Relaxed point defects in Zn2SiO4 (R-3)

Each is one defect in a periodic cell, named by the atoms that it adds and removes. Nearby atoms may have rearranged, and its site needn't be the most stable one. Unless it was free, the lattice is the bulk crystal's, which may come from another functional.

Si in place of one O atom (O47Si13Zn24, charge +5, atomic moments summing to 0.5 μB), loosely relaxed in r2SCAN:
84
Lattice="6.9721 4.0253 -6.1916 -6.9721 4.0253 -6.1916 0 8.0506 6.1916" pbc="T T T"
O -2.176 6.72 -10.057
O 2.062 6.826 -10.012
O -0.111 10.819 -10.03
O 1.814 9.437 -8.679
Zn -1.59 5.932 -8.42
Zn 2.872 7.576 -8.439
Zn 1.212 5.317 -7.039
Zn 1.045 9.749 -6.961
Zn -2.953 8.318 -6.858
O -1.873 6.717 -6.657
O 2.127 7.087 -6.707
O -0.79 10.128 -6.692
O 0.096 5.325 -5.472
Zn 5.554 6.592 -5.489
O 2.165 9.468 -5.495
Si 2.63 7.892 -5.374
O 0.385 13.466 -5.356
Zn -1.558 13.767 -5.406
Zn -4.104 3.786 -5.289
Si -1.451 5.828 -5.347
O -2.313 4.452 -5.175
O 4.569 4.966 -5.208
O -5.111 5.542 -5.236
O 4.247 7.979 -5.243
Si -1.445 10.466 -5.235
O -2.178 11.892 -5.187
O -2.654 9.318 -4.877
O -0.284 10.203 -4.083
O -1.492 6.783 -3.991
O 1.798 7.347 -4.019
O 2.311 12.251 -4.028
Si 1.235 13.468 -3.963
O 2.471 3.968 -3.867
Si 4.087 4.166 -3.87
Zn 1.19 5.364 -3.87
Si -5.712 5.965 -3.858
Zn 1.851 10.448 -3.842
O -0.372 2.551 -3.65
O 4.83 10.558 -3.669
Zn -0.193 8.199 -3.636
O -4.171 10.793 -3.407
Si -3.443 9.257 -3.324
O 0.257 13.241 -2.636
O 4.509 4.97 -2.494
O -1.983 9.104 -2.389
Zn -0.841 11.12 -2.372
Si -1.305 2.58 -2.311
Zn -1.597 5.738 -2.311
Zn 5.471 6.617 -2.301
O 4.536 8.262 -2.289
Si 5.294 9.72 -2.333
O -2.232 3.939 -2.242
Zn 2.662 7.776 -2.218
O 1.719 9.489 -2.16
O 0.369 5.612 -2.119
Si -3.986 11.914 -2.135
O -2.396 12.185 -2.055
O -4.178 8.581 -1.83
Si -2.686 8.412 -0.996
O 5.035 10.522 -0.95
Zn 1.49 2.257 -0.873
O -0.426 2.474 -0.941
Zn -5.799 9.666 -0.913
O 2.314 11.775 -0.859
O -2.285 6.856 -0.841
Si 1.551 10.343 -0.752
O -4.597 11.183 -0.829
Zn 4.193 12.265 -0.801
Si 1.19 5.444 -0.724
O 2.274 6.685 -0.65
O -0.045 10.687 -0.69
O 2.106 4.088 -0.623
O -2.46 9.224 0.382
O 0.124 5.436 0.533
O 2.001 9.472 0.558
Zn -1.867 5.751 0.735
Zn -1.244 10.853 0.793
Zn 2.836 7.76 0.855
Zn 0.789 4.826 2.196
Zn -2.712 8.412 2.205
Zn 1.557 10.304 2.277
O -0.056 5.352 3.807
O 2.18 9.267 3.808
O -2.383 9.394 3.849

Si in place of one O atom (O47Si13Zn24, charge -1, atomic moments summing to 0.6 μB), loosely relaxed in r2SCAN:
84
Lattice="6.9721 4.0253 -6.1916 -6.9721 4.0253 -6.1916 0 8.0506 6.1916" pbc="T T T"
O 2.414 6.646 -10.051
O -2.238 6.761 -10.019
Si 0.833 8.782 -8.719
Zn -1.058 10.645 -8.572
Zn -1.618 5.746 -8.49
Zn 2.845 7.764 -8.347
Zn 1.709 10.239 -7.072
Zn 1.178 5.418 -6.978
Zn -2.802 8.373 -7.003
O -2.025 6.559 -6.745
O -0.292 10.774 -6.702
O 2.503 6.795 -6.606
Zn 5.67 6.584 -5.504
O -2.323 4.238 -5.426
O 0.016 5.424 -5.42
Si -1.6 5.698 -5.415
Si 2.838 7.797 -5.363
O 4.437 8.066 -5.427
O 2.134 9.271 -5.402
O -2.244 9.362 -5.431
Si -1.257 10.679 -5.397
Zn -1.562 13.823 -5.375
Zn -4.254 3.87 -5.329
O -5.083 5.647 -5.318
O -2.224 11.995 -5.338
O 4.656 4.951 -5.239
O 0.381 13.644 -5.207
Si -5.606 6.469 -3.977
O -1.947 6.512 -4.049
O 2.366 7.087 -3.978
O -0.383 10.555 -4.026
O 2.484 4.055 -3.908
Si 4.107 4.251 -3.874
Zn 1.212 5.527 -3.884
Zn -2.796 8.268 -3.906
Zn 1.546 10.306 -3.889
O 2.195 12.129 -3.882
Si 1.298 13.493 -3.868
O -4.668 7.822 -3.81
O -0.332 2.514 -3.7
O 4.964 10.552 -3.626
O -4.624 11.026 -3.608
O 4.518 5.145 -2.566
O 0.323 13.484 -2.546
Si -1.273 2.538 -2.363
O -2.204 3.877 -2.354
Zn -1.571 5.716 -2.311
Zn 2.891 7.844 -2.279
O 4.77 8.238 -2.285
Si 5.418 9.73 -2.28
Zn -1.254 10.589 -2.303
Si -4.143 11.865 -2.284
O -2.52 12.057 -2.286
O 0.372 5.584 -2.128
O -2.342 8.969 -2.136
O 1.936 9.551 -2.131
O -0.366 2.492 -1.02
Zn 1.575 2.372 -0.866
O 4.986 10.54 -0.932
O -4.636 11.137 -0.913
O 2.21 4.195 -0.767
Si 1.282 5.537 -0.777
O -2.194 6.7 -0.765
O 2.322 6.794 -0.76
O -4.45 8.008 -0.756
Si -2.831 8.206 -0.783
Zn -5.713 9.482 -0.752
Si 1.553 10.37 -0.781
O -0.064 10.635 -0.768
O 2.253 11.838 -0.772
Zn 4.129 12.297 -0.789
O -2.331 9.018 0.548
O 0.343 5.642 0.553
O 1.978 9.526 0.556
Zn -1.603 5.725 0.824
Zn 2.818 7.761 0.844
Zn -1.258 10.66 0.762
O -0.13 3.162 2.065
Zn 1.164 5.388 2.321
Zn -2.847 8.295 2.295
Zn 1.627 10.36 2.281
O 2.199 9.354 3.837
O 0.069 5.541 3.915
O -2.266 9.293 3.851

Si in place of one Zn atom (O48Si13Zn23, charge +2), loosely relaxed in r2SCAN:
84
Lattice="6.9721 4.0253 -6.1916 -6.9721 4.0253 -6.1916 0 8.0506 6.1916" pbc="T T T"
O -2.118 6.81 -10.124
O 2.328 6.762 -10.055
O 1.75 9.546 -8.772
Zn -1.616 5.743 -8.533
Zn 2.764 7.829 -8.514
Zn -1.18 10.683 -8.426
Zn 1.181 5.459 -6.981
Zn -2.803 8.325 -6.974
Zn 1.688 10.356 -6.953
O -2.07 6.503 -6.772
O 2.412 7.035 -6.738
O -0.269 10.513 -6.731
Zn -4.119 3.751 -5.429
O -2.233 4.189 -5.396
O 0.034 5.515 -5.42
Si -1.597 5.693 -5.422
Si 5.693 6.528 -5.417
Si 2.9 7.807 -5.398
O 4.625 7.781 -5.369
O -2.275 9.312 -5.402
O 2.476 9.377 -5.416
Si -1.229 10.575 -5.391
O -2.153 11.921 -5.441
Zn -1.51 13.741 -5.413
O -5.072 5.49 -5.266
O 4.806 5.137 -5.231
O 0.418 13.594 -5.235
O 6.769 6.62 -4.168
O -2.039 6.497 -4.073
O 2.604 4.128 -3.962
Si -5.47 6.352 -3.96
O 2.404 7.099 -4.039
O -0.311 10.496 -4.049
Si 4.212 4.268 -3.868
Zn 1.228 5.528 -3.895
O -4.799 7.817 -3.903
Zn -2.866 8.262 -3.869
Zn 1.633 10.359 -3.887
Si 1.299 13.534 -3.869
O 2.237 12.199 -3.827
O 4.993 10.547 -3.657
O -4.624 11.074 -3.672
O -0.264 2.608 -3.491
O 4.702 5.062 -2.54
O 0.336 13.606 -2.542
O 4.707 8.232 -2.358
O -2.486 12.052 -2.376
Zn -1.556 5.767 -2.349
Zn 2.795 7.854 -2.273
Si 5.426 9.699 -2.322
Zn -1.199 10.577 -2.299
Si -4.107 11.879 -2.342
Si -1.31 2.6 -2.243
O -2.239 3.926 -2.212
O 0.369 5.538 -2.156
O -2.332 8.981 -2.14
O 2.001 9.62 -2.116
O 5.062 10.522 -0.961
O -4.608 11.132 -0.987
Zn 4.158 12.215 -0.853
Zn 1.714 2.297 -0.788
O 2.208 4.136 -0.826
Si 1.266 5.475 -0.798
O -2.205 6.706 -0.777
O 2.277 6.756 -0.764
Si -2.804 8.239 -0.77
Zn -5.706 9.528 -0.794
Si 1.594 10.416 -0.755
O -0.541 2.488 -0.7
O -4.427 8.065 -0.749
O -0.022 10.669 -0.741
O 2.289 11.902 -0.71
O 0.31 5.457 0.535
O -2.27 9.035 0.565
O 2.034 9.57 0.58
Zn -1.6 5.792 0.786
Zn 2.871 7.782 0.781
Zn -1.13 10.635 0.857
Zn 1.193 5.497 2.292
Zn -2.806 8.321 2.301
Zn 1.697 10.421 2.304
O 2.226 9.375 3.848
O 0.062 5.37 3.865
O -2.234 9.319 3.895
